Relaxed surfaces of Zr2V2FeCo (P21/m)

Miller indices refer to the conventional cell with roughly a = 5.1 Å, b = 8.2 Å, c = 5.1 Å, beta = 120.0°. A slab's termination, or an adsorbate's site, needn't be the most stable one. Unless it was free, the lattice is the bulk crystal's, which may come from another functional.

A (130) slab (20 Co, 20 Fe, 40 V and 40 Zr atoms), relaxed in r2SCAN with the first 38 atoms held:
120
Lattice="10.1496 0 0 -2.5725 15.6078 0 0 0 26.5221" pbc="T T F"
Co 1.271 1.985 11.206
V 3.899 1.963 11.192
Co 6.345 1.985 11.206
V 8.974 1.963 11.192
Zr -0.043 14.925 11.355
Zr 5.032 14.925 11.355
Fe 2.486 11.028 11.986
Fe 7.561 11.028 11.986
V -0.023 7.452 12.191
V 5.051 7.452 12.191
Fe 2.542 3.877 12.396
Fe 7.617 3.877 12.396
Zr 2.498 15.588 13.027
Zr 7.573 15.588 13.027
Co -1.317 12.92 13.176
V 1.129 12.942 13.19
Co 3.757 12.92 13.176
V 6.204 12.942 13.19
Zr -0.027 10.213 13.301
Zr 5.047 10.213 13.301
V 2.526 1.512 13.364
V 7.601 1.512 13.364
Zr 2.506 8.418 13.427
Zr 7.581 8.418 13.427
V 1.35 5.689 13.537
V 6.425 5.689 13.537
Co 3.796 5.711 13.551
Co 8.871 5.711 13.551
Zr -0.019 3.044 13.7
Zr 5.055 3.044 13.7
Fe -0.063 14.755 14.331
Fe 5.012 14.755 14.331
V 2.502 11.179 14.536
V 7.577 11.179 14.536
Fe -0.007 7.603 14.742
Fe 5.068 7.603 14.742
Zr 2.522 3.706 15.373
Zr 7.597 3.706 15.373
V 2.29 15.324 7.729
V 7.364 15.324 7.729
Fe -0.084 11.94 7.775
Fe 4.99 11.94 7.775
Zr 2.602 8.076 8.324
Zr 7.676 8.076 8.324
V 1.07 5.543 8.46
V 6.145 5.543 8.46
Zr -0.154 2.819 8.6
Zr 4.921 2.819 8.6
V 0.01 9.632 8.646
V 5.084 9.632 8.646
Zr 2.449 0.949 8.779
Zr 7.524 0.949 8.779
Co 3.699 5.549 8.816
Co 8.774 5.549 8.816
V -1.056 13.791 8.828
V 4.019 13.791 8.828
Zr 2.52 11.279 8.87
Zr 7.594 11.279 8.87
Co 1.272 13.78 9.11
Co 6.347 13.78 9.11
Fe -0.002 7.345 9.659
Fe 5.072 7.345 9.659
V 2.465 3.714 9.783
V 7.54 3.714 9.783
Fe 0.042 0.181 10.024
Fe 5.117 0.181 10.024
Zr -0.008 11.8 10.692
Zr 5.067 11.8 10.692
V -1.44 9.231 10.796
Co 1.252 9.192 10.825
V 3.635 9.231 10.796
Co 6.327 9.192 10.825
Zr 2.505 6.503 10.961
Zr 7.58 6.503 10.961
V 2.552 13.368 11.031
V 7.627 13.368 11.031
Zr -0.027 4.676 11.072
Zr 5.048 4.676 11.072
Co 3.768 1.034 15.541
Co 8.843 1.034 15.541
V 1.16 1.067 15.574
V 6.235 1.067 15.574
V -0.058 5.278 15.675
V 5.017 5.278 15.675
Zr 2.486 13.958 15.652
Zr 7.561 13.958 15.652
Zr -0.032 12.133 15.775
Zr 5.043 12.133 15.775
V -1.175 9.409 15.928
Co 1.218 9.428 15.904
V 3.9 9.409 15.928
Co 6.293 9.428 15.904
Zr 2.477 6.812 16.043
Zr 7.552 6.812 16.043
Fe -0.053 2.821 16.716
Fe 5.022 2.821 16.716
V -0.045 14.936 16.971
V 5.03 14.936 16.971
Fe 2.471 11.273 17.075
Fe 7.546 11.273 17.075
Co 1.257 4.742 17.528
Co 6.332 4.742 17.528
Zr -0.088 7.423 17.796
Zr 4.986 7.423 17.796
Zr 2.453 2.175 17.929
Zr 7.527 2.175 17.929
V 3.838 4.768 17.943
V 8.913 4.768 17.943
Co -1.267 13.111 17.923
Co 3.808 13.111 17.923
Zr -0.027 0.24 18.07
Zr 5.048 0.24 18.07
V 2.448 9.051 18.106
V 7.523 9.051 18.106
V 1.389 13.168 18.273
V 6.464 13.168 18.273
Zr -0.128 10.574 18.402
Zr 4.947 10.574 18.402
Fe 2.435 6.415 18.77
Fe 7.51 6.415 18.77

A (13-1) slab (20 Co, 20 Fe, 40 V and 40 Zr atoms), relaxed in r2SCAN:
120
Lattice="10.1752 0 0 2.5404 15.5796 0 0 0 26.719" pbc="T T F"
V 2.756 5.482 7.53
Co 4.99 2.206 8.12
Co 9.963 2.439 8.095
Zr 4.957 14.023 8.35
V 6.518 11.383 8.445
Zr 10.131 14.026 8.351
V 11.598 11.396 8.459
Zr 2.582 8.712 8.595
Zr 7.662 8.745 8.648
Fe 8.891 11.455 8.637
V 6.253 4.256 8.75
Zr 10.271 6.735 8.74
Fe 3.826 11.464 8.672
V 7.53 15.388 8.692
V 12.619 15.538 8.65
Zr 5.069 6.844 8.785
Zr 7.516 1.534 8.9
Zr 2.492 1.557 8.883
V 1.17 4.136 8.906
Fe 3.83 4.177 9.065
Fe 8.803 4.272 9.077
V 10.196 9.6 9.733
Co 2.564 13.24 9.652
Co 7.643 13.214 9.704
V 5.115 9.616 9.765
Co 7.575 6.131 9.952
Co 2.52 6.087 10.062
Zr 5.035 2.153 10.67
Zr 10.108 2.16 10.661
V 3.927 15.14 10.819
Fe 6.321 15.095 10.84
V 9.027 15.133 10.834
Fe 11.426 15.094 10.813
V 7.568 3.682 11.017
Zr 5.13 12.4 10.958
Zr 10.208 12.395 10.956
V 2.5 3.665 11.075
V 3.71 7.868 11.136
V 8.816 7.858 11.111
Zr 2.55 10.566 11.063
Zr 7.654 10.569 11.097
Fe 6.355 7.916 11.183
Fe 11.438 7.901 11.173
Zr 5.089 5.251 11.349
Zr 10.19 5.247 11.375
Co 2.546 1.37 11.976
Co 7.633 1.361 11.987
V 2.555 13.356 12.22
V 7.646 13.364 12.239
Co 5.076 9.747 12.386
Co 10.159 9.734 12.381
Zr 2.534 5.922 13.032
Zr 7.61 5.933 13.013
Fe 1.238 3.255 13.198
V 3.903 3.297 13.221
Fe 6.331 3.261 13.189
V 8.971 3.289 13.208
Zr 5.075 0.543 13.303
Zr 10.171 0.551 13.291
V 5.086 7.429 13.365
V 10.173 7.428 13.354
Zr 5.088 14.306 13.428
Zr 10.184 14.314 13.416
Fe 3.845 11.602 13.521
V 6.288 11.568 13.511
Fe 8.928 11.596 13.53
V 11.355 11.56 13.498
Zr 2.549 8.935 13.688
Zr 7.649 8.924 13.707
Co 5.1 5.123 14.338
Co 10.183 5.109 14.333
V 2.528 1.5 14.499
V 7.612 1.492 14.48
Co 2.537 13.487 14.744
Co 7.626 13.496 14.732
Zr 5.068 9.61 15.344
Zr 10.17 9.606 15.37
Fe 8.904 6.941 15.536
Fe 3.82 6.956 15.546
Zr 7.605 4.287 15.622
V 1.373 6.989 15.584
V 6.443 6.999 15.608
V 2.583 11.191 15.645
Zr 2.534 4.291 15.656
V 7.69 11.175 15.701
Zr 5.051 2.462 15.763
Zr 10.129 2.457 15.761
V 3.696 15.296 15.9
Fe 6.373 15.343 15.906
V 8.772 15.304 15.885
Fe 11.478 15.341 15.879
Zr 10.224 12.704 16.049
Zr 5.151 12.697 16.058
Co 2.563 8.77 16.658
Co 7.684 8.726 16.767
Co 7.615 1.642 17.015
V 10.144 5.24 16.954
V 5.063 5.257 16.985
Co 2.52 1.617 17.067
Fe 6.456 10.585 17.642
Fe 11.429 10.68 17.654
V 3.914 10.721 17.815
Zr 2.592 13.3 17.835
Zr 7.743 13.323 17.819
Zr 10.188 8.013 17.934
Fe 1.257 3.393 18.047
Zr 4.988 8.121 17.979
V 9.006 10.601 17.97
V 10.269 15.048 18.027
Fe 6.368 3.402 18.082
Zr 2.501 6.145 18.124
Zr 7.596 6.111 18.071
V 5.18 14.899 18.069
V 3.66 3.461 18.26
V 8.741 3.474 18.274
Zr 5.128 0.831 18.369
Zr 10.301 0.833 18.37
Co 5.296 12.419 18.624
Co 10.268 12.651 18.599
V 2.325 9.37 19.189

A (12-1) slab (16 Co, 16 Fe, 32 V and 32 Zr atoms), relaxed in r2SCAN:
96
Lattice="10.1752 0 0 5.0853 12.0947 0 0 0 26.8409" pbc="T T F"
Zr 2.517 2.017 7.664
Zr 7.604 2.017 7.664
V 6.556 4.772 7.931
V 11.644 4.772 7.931
Fe 3.836 4.768 8.023
Fe 8.924 4.768 8.023
Zr 5.056 7.42 8.274
Zr 10.144 7.42 8.274
Co 7.677 11.437 8.719
Co 12.765 11.437 8.719
V 5.1 2.828 8.817
V 10.188 2.828 8.817
V 7.611 8.836 8.821
V 12.699 8.836 8.821
Zr 5.101 10.395 9.342
Zr 10.188 10.395 9.342
Co 7.683 6.387 9.404
Co 12.771 6.387 9.404
V 3.807 0.859 9.912
V 8.895 0.859 9.912
Fe 1.27 0.898 9.961
Fe 6.357 0.898 9.961
Zr 2.561 3.513 10.323
Zr 7.649 3.513 10.323
Zr 5.116 5.349 10.523
Zr 10.203 5.349 10.523
Fe 6.374 8.015 10.881
Fe 11.461 8.015 10.881
V 3.968 8.073 10.886
V 9.056 8.073 10.886
Zr 7.618 10.643 11.254
Zr 12.706 10.643 11.254
Co 5.073 2.504 11.456
Co 10.16 2.504 11.456
V 2.554 6.057 11.942
V 7.641 6.057 11.942
V 5.073 12.036 11.917
V 10.161 12.036 11.917
Co 5.118 9.598 12.38
Co 10.205 9.598 12.38
Zr 2.545 1.42 12.557
Zr 7.633 1.42 12.557
Fe 3.816 4.084 12.917
V 6.257 4.053 12.88
Fe 8.904 4.084 12.917
V 11.345 4.053 12.88
Zr 5.088 6.75 13.313
Zr 10.175 6.75 13.313
Zr 7.628 8.534 13.528
Zr 12.716 8.534 13.528
Fe 8.899 11.201 13.924
Fe 13.987 11.201 13.924
V 6.459 11.231 13.961
V 11.546 11.231 13.961
Zr 5.085 1.769 14.284
Zr 10.173 1.769 14.284
Co 2.51 5.686 14.461
Co 7.598 5.686 14.461
V 2.555 3.248 14.923
V 7.643 3.248 14.923
V 5.074 9.228 14.899
V 10.162 9.228 14.899
Co 2.558 0.686 15.385
Co 7.645 0.686 15.385
Zr 5.097 4.641 15.587
Zr 10.185 4.641 15.587
V 3.66 7.211 15.955
V 8.747 7.211 15.955
Fe 6.342 7.269 15.96
Fe 11.429 7.269 15.96
Zr 7.6 9.935 16.318
Zr 12.687 9.935 16.318
Zr 5.067 11.771 16.518
Zr 10.154 11.771 16.518
Fe 1.273 2.292 16.88
V 3.823 2.331 16.929
Fe 6.361 2.292 16.88
V 8.911 2.331 16.929
Co 5.033 8.897 17.437
Co 10.12 8.897 17.437
Zr 2.527 4.889 17.499
Zr 7.615 4.889 17.499
V 2.53 0.361 18.024
V 7.618 0.361 18.024
V 5.104 6.449 18.02
V 10.192 6.449 18.02
Co 5.038 3.847 18.122
Co 10.126 3.847 18.122
Zr 7.659 7.864 18.567
Zr 12.747 7.864 18.567
Fe 8.879 10.516 18.818
Fe 13.967 10.516 18.818
V 6.16 10.512 18.91
V 11.247 10.512 18.91
Zr 5.114 1.173 19.177
Zr 10.201 1.173 19.177
